Relaxed structures: amorphous Si68Al14Ge12La6 oxide

A learned potential made each cell by melting and quenching, and DFT then relaxed it at 0 K.

A cell of the glass, with its volume free (Al4Ge4La2O63Si23), relaxed in r2SCAN+rVV10:
96
Lattice="11.1862 0 0 0 11.1862 0 0 0 11.1862" pbc="T T T"
O 3.252 1.482 0.015
O 4.049 7.834 0.179
Si 0.727 8.548 0.227
Si 3.572 9.373 0.335
Si 7.29 10.84 0.331
O 11.163 0.629 0.369
O 7.053 9.248 0.399
Si 7.528 7.722 0.6
O 4.616 5.158 0.721
O 1.342 3.109 0.755
O 1.984 9.502 0.791
O 10.887 5.292 0.897
Ge 4.624 6.729 1.382
O 8.847 7.495 1.43
Si 0.697 4.318 1.643
O 0.397 7.782 1.613
O 4.361 10.039 1.569
O 6.359 7.124 1.736
O 7.388 0.21 1.841
Al 10.255 6.609 1.846
La 0.814 1.104 2.412
O 1.912 4.976 2.46
O 11.037 3.419 2.711
O 9.505 1.515 2.777
O 3.549 6.925 2.752
Si 4.812 10.187 3.133
Si 8.218 0.56 3.167
O 5.154 0.573 3.403
O 8.32 3.773 3.462
O 10.216 6.127 3.505
Si 9.738 2.983 3.567
Si 2.644 5.788 3.647
La 1.55 8.703 3.612
O 5.84 9.072 3.572
O 2.53 1.808 3.705
Al 6.63 7.529 3.689
O 8.779 10.404 3.843
O 3.408 10.237 4.086
O 0.215 10.685 4.052
O 7.368 1.46 4.193
O 5.721 3.614 4.25
O 5.694 6.251 4.305
Ge 3.751 0.916 4.44
Si 7.209 3.051 4.444
O 1.719 6.746 4.514
O 8.132 7.441 4.474
O 3.533 4.838 4.576
O 10.485 8.471 4.596
Si 9.655 7.022 4.718
Si 10.071 10.063 4.784
O 10.189 2.671 5.029
Si 5.097 4.948 4.989
O 7.593 3.333 5.967
O 4.167 1.263 6.083
O 9.994 6.456 6.181
O 9.75 10.361 6.309
O 5.296 4.94 6.6
Al 10.382 2.663 6.752
O 0.497 1.5 6.884
O 6.542 1.204 7.285
Si 4.99 0.773 7.398
Si 7.542 2.513 7.378
O 10.748 4.217 7.363
Si 10.64 5.776 7.528
O 4.661 10.36 7.626
O 9.022 2.053 7.695
O 0.963 6.344 7.886
O 7.133 6.363 7.903
O 0.238 8.808 7.923
Al 9.923 9.629 7.862
Si 6.142 5.079 7.984
O 2.83 8.37 8.179
O 6.895 3.671 8.33
O 2.161 10.896 8.251
Ge 0.866 0.832 8.378
Si 1.309 7.791 8.502
O 8.599 8.654 8.46
Si 3.37 9.868 8.5
O 4.39 1.532 8.71
O 9.632 6.245 8.747
Si 8.258 7.116 8.833
O 10.58 11.064 8.999
O 5.131 5.293 9.253
O 1.221 2.095 9.519
O 3.078 3.914 10.149
O 3.788 10.032 10.079
O 1.268 7.707 10.16
O 7.585 7.007 10.349
Ge 4.847 1.51 10.398
Si 4.602 4.393 10.473
Si 2.209 2.643 10.644
Si 10.248 10.924 10.64
O 8.658 11.158 10.73
O 6.04 0.325 10.759
O 5.511 3.073 10.771
O 10.593 9.361 10.966

A cell of the glass, with its volume free (Al6Ge4La2O66Si23), relaxed in r2SCAN+rVV10:
101
Lattice="11.5895 0 0 0 11.5895 0 0 0 11.5895" pbc="T T T"
O 1.037 9.874 0.05
Si 6.682 11.486 0.288
Si 11.253 4.457 0.606
O 7.846 7.736 0.721
O 8.015 0.643 0.79
O 5.807 5.997 0.803
O 3.205 6.764 0.905
O 5.289 8.54 1.016
Si 9.52 0.098 1.061
La 7.736 5.105 1.233
Ge 9.364 8.622 1.18
Al 1.548 6.982 1.369
Si 4.665 6.901 1.451
O 5.624 11.165 1.478
O 10.179 3.645 1.555
Si 1.522 9.881 1.635
O 3.155 10.114 1.573
O 0.528 5.388 1.758
O 9.327 10.233 1.818
Si 4.691 9.958 1.95
O 1.185 8.448 2.253
O 10.02 1.049 2.419
O 7.928 2.847 2.354
O 0.833 11.133 2.386
O 9.756 7.555 2.511
Si 9.5 2.613 2.595
O 2.64 3.606 2.581
O 5.347 3.054 2.951
O 4.723 6.914 3.059
Ge 1.442 4.714 3.222
O 2.212 6.271 3.47
O 4.973 9.613 3.466
Al 11.379 0.242 3.588
Si 3.925 3.386 3.605
Al 6.873 3.155 3.754
O 7.394 4.854 3.938
O 9.852 3.089 4.06
Si 9.68 7.421 4.141
Si 3.729 6.322 4.22
O 0.388 1.65 4.368
O 4.102 4.767 4.429
O 9.94 5.796 4.382
O 0.591 4.221 4.626
O 3.453 2.319 4.686
O 8.119 7.262 4.724
O 10.452 10.954 4.709
O 4.9 0.229 4.892
Si 8.38 5.644 4.926
Si 11.218 2.921 4.959
O 10.527 8.416 5.028
Si 4.997 10.198 4.998
O 7.341 2.429 5.226
O 3.815 7.034 5.592
O 6.475 9.857 5.583
Si 4.081 1.32 5.772
Si 10.344 9.841 5.846
O 3.786 9.688 5.862
O 10.591 2.959 6.426
O 8.445 5.131 6.536
O 2.804 0.795 6.569
Si 6.839 1.863 6.635
O 8.9 9.855 6.589
O 5.23 2.032 6.721
Al 3.419 8.243 6.765
Si 7.391 10.371 6.817
O 7.405 0.394 6.883
O 11.484 9.945 6.967
O 1.756 8.061 7.217
Al 9.273 3.518 7.343
O 7.009 7.585 7.462
O 7.63 2.784 7.821
Ge 7.584 6.07 7.95
Si 0.999 9.254 7.945
O 4.507 8.249 8.131
Ge 2.562 0.404 8.249
O 6.707 9.914 8.231
O 6.304 5.059 8.411
O 2.125 10.321 8.413
Si 6.02 8.459 8.473
O 4.167 0.566 8.929
O 9.916 3.943 8.881
O 1.356 1.336 9.026
O 8.812 6.276 9.202
Al 6.652 3.597 9.264
O 0.221 8.796 9.3
O 5.244 2.872 9.825
Si 9.267 4.899 9.959
O 6.264 7.966 10.051
Si 4.617 1.437 10.236
O 7.876 4.17 10.536
O 6 0.667 10.7
Si 0.232 8.619 10.882
La 1.173 1.278 11.206
O 3.462 1.427 11.33
O 10.102 5.305 11.327
O 10.224 8.664 11.301
O 0.611 3.519 11.416
O 0.777 7.217 11.419
O 7.174 10.01 11.387
O 10.562 0.341 11.527
Si 6.641 8.512 11.495

A cell of the glass, with its volume free (Al4Ge4La2O63Si23), relaxed in r2SCAN+rVV10:
96
Lattice="11.1126 0 0 0 11.1126 0 0 0 11.1126" pbc="T T T"
O 7.623 10.942 0.086
O 7.783 2.689 0.215
O 2.496 3.525 0.38
Si 7.949 5.812 0.433
O 9.203 4.859 0.486
O 0.352 8.268 0.594
Si 6.278 10.326 0.704
O 6.592 4.988 0.766
O 5.075 2.907 0.93
O 10.896 2.682 1.043
O 0.586 5.564 1.016
O 9.96 0.261 1.075
Si 6.628 3.378 1.108
O 1.509 0.56 1.195
Ge 1.1 3.946 1.29
O 8.117 7.079 1.391
O 5.345 0.276 1.54
Si 0.067 1.124 1.632
Si 0.58 7.068 1.653
O 6.55 9.084 1.661
O 2.101 7.276 2.186
Si 7.416 8.022 2.514
O 6.968 3.054 2.665
O 10.67 7.227 2.903
O 1.352 3.557 2.98
Ge 4.745 0.349 3.157
O 0.129 1.082 3.229
O 8.675 8.854 3.195
O 3.41 5.156 3.384
Si 2.635 6.616 3.538
O 6.476 7.217 3.529
O 3.042 0.01 3.675
Si 10.123 8.454 3.838
O 0.258 9.525 3.821
O 4.917 1.938 3.971
O 5.835 10.341 3.975
Si 6.275 3.014 4.127
Si 2.113 4.403 4.123
Ge 1.144 11.032 4.062
O 3.409 7.795 4.275
O 1.451 5.88 4.468
O 5.802 4.468 4.583
Al 6.219 6.113 4.883
O 7.221 2.341 5.228
O 2.244 3.455 5.432
O 9.744 8.094 5.4
Si 6.016 9.971 5.543
O 1.329 0.502 5.635
O 7.692 6.392 5.761
Si 3.883 7.885 5.804
O 7.275 9.05 5.9
O 4.577 9.334 6.004
La 3.55 0.978 6.073
O 4.999 6.772 6.105
Si 8.319 7.796 6.142
O 5.868 0.211 6.377
Al 6.732 1.686 6.742
O 2.59 7.929 6.792
Si 1.986 3.644 7.074
O 5.22 2.505 7.268
O 0.67 4.478 7.44
O 9.78 2.764 7.54
O 3.34 4.395 7.533
O 1.953 2.118 7.637
O 2.408 10.541 7.582
O 10.53 0.286 7.704
O 7.883 1.052 7.83
O 8.402 7.739 7.811
Al 1.093 0.563 8.011
O 9.319 5.269 8.023
Si 2.428 8.996 8.014
Si 4.741 3.788 8.145
Si 9.406 1.314 8.169
Si 10.407 4.079 8.228
O 5.851 4.919 8.237
La 5.698 6.995 8.725
Si 8.994 6.606 8.832
O 3.829 8.809 8.822
O 1.14 8.678 8.909
O 4.327 3.335 9.621
O 10.314 7.055 9.592
O 1.208 0.323 9.76
O 10.629 3.724 9.763
O 9.447 1.329 9.878
O 7.795 6.434 9.964
Ge 10.977 8.57 10.075
O 9.717 9.77 10.074
Si 4.108 8.914 10.461
O 5.432 9.862 10.521
O 4.551 7.407 10.717
O 3.516 1.186 10.784
Si 9.163 11.108 10.81
Si 2.278 0.167 10.923
Si 3.853 2.749 11.015
Al 9.442 3.226 10.978
O 2.875 9.758 11.105

A cell of the glass, with its volume free (Al5Ge4La3O66Si23), relaxed in r2SCAN+rVV10:
101
Lattice="11.3214 0 0 0 11.3214 0 0 0 11.3214" pbc="T T T"
Si 5.303 5.338 0.007
Si 0.17 9.917 0.001
O 10.39 2.753 0.38
O 4.379 6.703 0.533
La 0.009 5.187 0.643
O 8.567 4.424 0.65
O 6.865 11.038 0.875
O 10.056 6.938 0.97
Si 6.54 9.427 1.009
O 6.104 4.785 1.299
O 7.921 8.619 1.29
O 11.21 9.668 1.613
La 0.112 1.129 1.87
Si 7.608 4.784 1.913
Ge 3.384 6.824 1.938
Si 8.893 7.501 1.917
O 2.272 5.438 2.029
O 2.313 8.142 2.229
O 5.506 9.269 2.224
O 8.005 6.236 2.46
O 4.87 0.739 2.726
O 3.783 3.141 2.663
O 0.941 3.468 3.075
O 7.856 3.649 3.066
Si 10.664 9.439 3.122
O 4.535 6.564 3.243
O 9.631 8.205 3.21
Ge 2.553 4.189 3.255
Al 4.873 10.422 3.351
O 10.05 10.873 3.532
O 1.515 0.636 3.555
Si 4.536 2.018 3.6
Si 2.218 8.787 3.754
O 3.319 9.88 3.898
O 10.263 2.183 4.107
O 0.638 9.042 4.055
O 5.814 2.728 4.318
Si 7.404 2.859 4.405
Si 0.105 3.215 4.566
O 7.918 1.269 4.653
O 2.964 4.896 4.838
Ge 3.83 6.446 4.839
Al 9.685 0.636 4.859
O 3.6 1.7 4.876
O 2.447 7.556 4.88
O 5.754 10.507 4.862
Si 2.088 1.1 4.966
O 11.038 4.679 5.037
O 7.76 6.166 5.368
O 1.218 2.422 5.466
Ge 6.897 0.085 5.692
O 7.872 3.557 5.786
La 0.144 6.752 5.939
O 8.385 10.461 5.878
O 5.045 6.891 5.964
O 9.775 8.176 6.114
O 2.237 11.25 6.093
O 10.623 0.517 6.294
Si 6.613 6.846 6.38
Si 8.026 4.988 6.507
Si 8.62 9.045 6.74
O 7.132 8.315 6.797
O 6.46 0.953 7.103
O 9.395 5.026 7.391
O 6.808 5.589 7.446
O 10.606 2.753 7.65
Si 10.975 1.174 7.705
Si 2.316 11.272 7.695
O 1.206 6.354 7.842
O 1.202 1.021 8.158
Al 5.284 1.417 8.247
O 3.773 0.436 8.323
O 9.005 9.426 8.25
O 2.058 9.819 8.349
O 4.732 3.008 8.531
Si 10.025 3.979 8.491
O 10.103 0.484 8.87
O 2.442 4.235 8.897
Si 1.372 5.434 9.135
O 11.167 4.71 9.374
Si 9.279 10.524 9.377
O 8.898 3.486 9.541
O 3.564 8 9.528
Si 3.605 3.385 9.632
Si 2.542 9.207 9.809
O 7.845 11.123 9.778
O 5.577 0.889 10.055
Al 3.776 0.562 10.22
O 5.996 6.206 10.181
Al 5.035 7.678 10.345
O 3.034 2.087 10.426
O 1.55 6.001 10.628
O 1.18 8.844 10.643
O 10.028 9.819 10.615
O 3.309 10.336 10.689
Si 6.997 0.599 10.866
O 4.274 4.243 10.85
O 5.956 8.979 10.909
Si 8.922 3.064 11.116
O 0.71 0.099 11.32
O 7.739 1.977 11.314

A cell of the glass, with its volume free (Al5Ge4LaO65Si24), relaxed in r2SCAN+rVV10:
99
Lattice="11.5401 0 0 0 11.5401 0 0 0 11.5401" pbc="T T T"
O 3.761 7.502 0.118
O 11.353 7.75 0.208
Si 5.83 1.797 0.353
O 7.089 4.88 0.425
Si 10.542 6.446 0.602
O 4.547 5.014 0.667
O 5.789 0.34 0.967
O 1.882 8.976 0.998
O 9.079 6.938 1.125
Si 5.832 4.452 1.469
Si 3.085 8.049 1.508
O 5.759 2.867 1.596
O 11.251 5.651 1.851
O 6.445 9.462 2.214
O 2.791 6.654 2.309
Al 6.65 11.195 2.254
O 3.903 9.016 2.496
O 9.273 9.167 2.545
Si 8.817 7.627 2.584
O 8.22 0.065 2.787
O 5.722 5.088 2.932
O 7.349 7.228 3.147
Si 5.256 9.391 3.271
Si 11.051 5.934 3.444
Si 9.193 10.521 3.456
O 10.674 11.161 3.639
O 9.747 6.831 3.665
O 5.429 11.04 3.778
Ge 2.299 6.216 3.916
O 8.125 4.441 4.047
Ge 6.994 5.713 3.958
O 0.698 6.832 4.061
O 2.299 4.453 4.249
O 0.132 2.023 4.27
O 10.971 4.552 4.316
O 5.325 8.566 4.62
Si 0.026 0.431 4.688
O 1.559 11.415 4.764
O 8.65 10.029 4.897
Ge 1.078 3.333 4.968
O 3.224 7.025 5.11
Al 9.372 4.41 5.245
Si 5.434 0.208 5.343
O 5.536 1.784 5.282
O 6.055 6.112 5.402
O 2.535 2.204 5.502
Si 2.501 0.584 5.892
Si 5.828 7.675 5.864
O 3.941 11.405 5.948
La 4.455 3.658 6.132
O 10.967 0.258 6.206
O 9.699 3.03 6.248
Si 7.808 9.845 6.248
O 6.583 10.94 6.204
O 7.195 8.342 6.347
O 9.122 5.66 6.393
O 0.667 3.858 6.631
Si 3.215 7.106 6.75
O 4.725 7.659 7.04
O 6.533 3.759 7.116
O 3.062 5.584 7.248
O 1.754 0.462 7.339
Si 10.828 3.285 7.324
O 2.144 8.14 7.367
O 8.834 9.844 7.504
Si 0.16 0.523 7.641
O 11.116 8.398 7.922
Al 9.166 5.81 8.062
O 11.189 1.974 8.174
O 3.366 3.338 8.313
Si 7.143 3.563 8.519
O 10.347 4.417 8.496
Si 0.997 7.836 8.502
Si 9.603 8.745 8.45
Al 2.158 4.852 8.683
O 8.869 7.351 8.688
O 8.13 2.335 8.815
O 1.018 6.261 8.771
O 11.312 11.103 8.851
O 7.907 4.989 9.214
O 5.947 3.91 9.684
Al 4.157 3.405 9.834
O 1.013 3.91 9.785
O 1.37 8.669 9.868
O 9.669 9.432 9.916
Si 11.019 4.175 10.067
O 3.434 5.158 10.05
Si 10.507 10.771 10.215
O 5.737 6.443 10.323
Ge 8.802 1.925 10.417
Si 6.762 5.216 10.42
O 9.45 0.359 10.654
O 10.13 2.992 10.753
O 4.605 2.122 10.89
O 10.484 5.49 10.852
Si 4.281 6.122 11.055
O 7.352 2.079 11.328
Si 0.79 8.958 11.354
O 0.034 10.399 11.375

A cell of the glass, with its volume free (Al4Ge5La2O65Si23), relaxed in r2SCAN+rVV10:
99
Lattice="11.4122 0 0 0 11.4122 0 0 0 11.4122" pbc="T T T"
Si 4.16 1.926 0.082
O 1.416 4.36 0.148
Ge 10.187 11.102 0.546
O 9.02 4.574 0.669
O 5.618 1.5 0.751
O 10.941 9.553 0.78
O 7.331 7.021 0.852
O 10.018 7.076 0.908
O 2.999 1.504 1.1
Si 5.788 7.212 1.346
Ge 8.666 6.077 1.452
Si 1.545 4.712 1.726
Si 10.31 8.403 1.737
O 2.946 5.48 1.935
O 5.48 5.736 1.977
O 9.486 0.225 2.083
O 8.839 9.032 2.176
Si 6.047 1.064 2.28
O 6.917 10.942 2.396
O 0.432 5.625 2.481
O 5.534 8.354 2.469
O 1.585 3.306 2.554
Al 3.255 2.068 2.722
Si 8.459 10.491 2.693
O 4.359 3.416 2.814
Si 4.279 5.012 2.762
O 7.15 2.039 2.925
O 11.249 8.131 3.03
O 4.648 0.695 3.061
O 8.717 5.67 3.104
Si 0.363 6.737 3.72
La 5.294 9.775 4.142
Al 1.039 3.325 4.233
O 9.002 10.564 4.243
O 2.304 1.879 4.319
O 10.67 3.344 4.261
Al 9.659 4.907 4.347
O 4.122 5.637 4.268
La 8.761 1.782 4.354
O 1.837 6.974 4.37
O 10.771 6.144 4.816
O 6.653 0.094 5.037
Si 2.754 5.832 5.131
O 8.285 4.16 5.213
O 1.887 4.476 5.209
O 4.748 1.954 5.544
Si 3.227 1.448 5.596
O 3.233 11.195 5.572
O 7.595 8.98 5.689
Si 8.903 9.909 5.759
Si 6.011 1.094 6.102
O 7.216 2.169 6.347
O 5.148 8.325 6.513
O 10.144 9.073 6.496
O 0.853 10.935 6.548
Si 7.704 3.701 6.641
O 3.239 6.384 6.589
O 9.326 11.326 6.621
O 2.601 8.866 6.687
Si 2.391 10.45 6.778
O 2.567 2.043 6.91
Al 6.829 8.313 7.144
Si 3.746 7.799 7.183
O 5.465 0.259 7.365
Ge 10.78 10.498 7.377
O 0.067 2.975 7.545
O 9.012 3.572 7.545
O 6.563 4.463 7.451
O 7.375 6.86 7.858
O 2.994 10.977 8.148
Ge 1.64 2.634 8.214
O 7.209 9.557 8.304
Si 10.152 2.953 8.462
Si 6.844 5.576 8.634
Ge 6.208 10.857 8.742
O 3.904 7.802 8.8
O 9.681 1.445 8.915
O 2.33 3.949 9.051
O 11.259 10.487 9.071
O 7.055 0.833 9.327
O 1.28 1.349 9.284
O 5.458 5.821 9.4
O 7.859 4.962 9.731
Si 3.523 11.077 9.67
O 10.246 3.86 9.798
O 4.916 10.252 9.78
Si 0.842 0.013 10.026
Si 8.469 1.142 9.991
Si 4.377 6.83 10.038
O 3.959 1.176 10.058
O 3.094 5.96 10.448
O 2.185 10.609 10.485
Si 8.827 4.024 10.609
Si 2.717 4.408 10.567
O 8.273 2.507 10.82
O 8.834 11.236 10.876
O 3.97 3.515 11.114
O 0.069 0.613 11.326
O 4.943 7.542 11.377
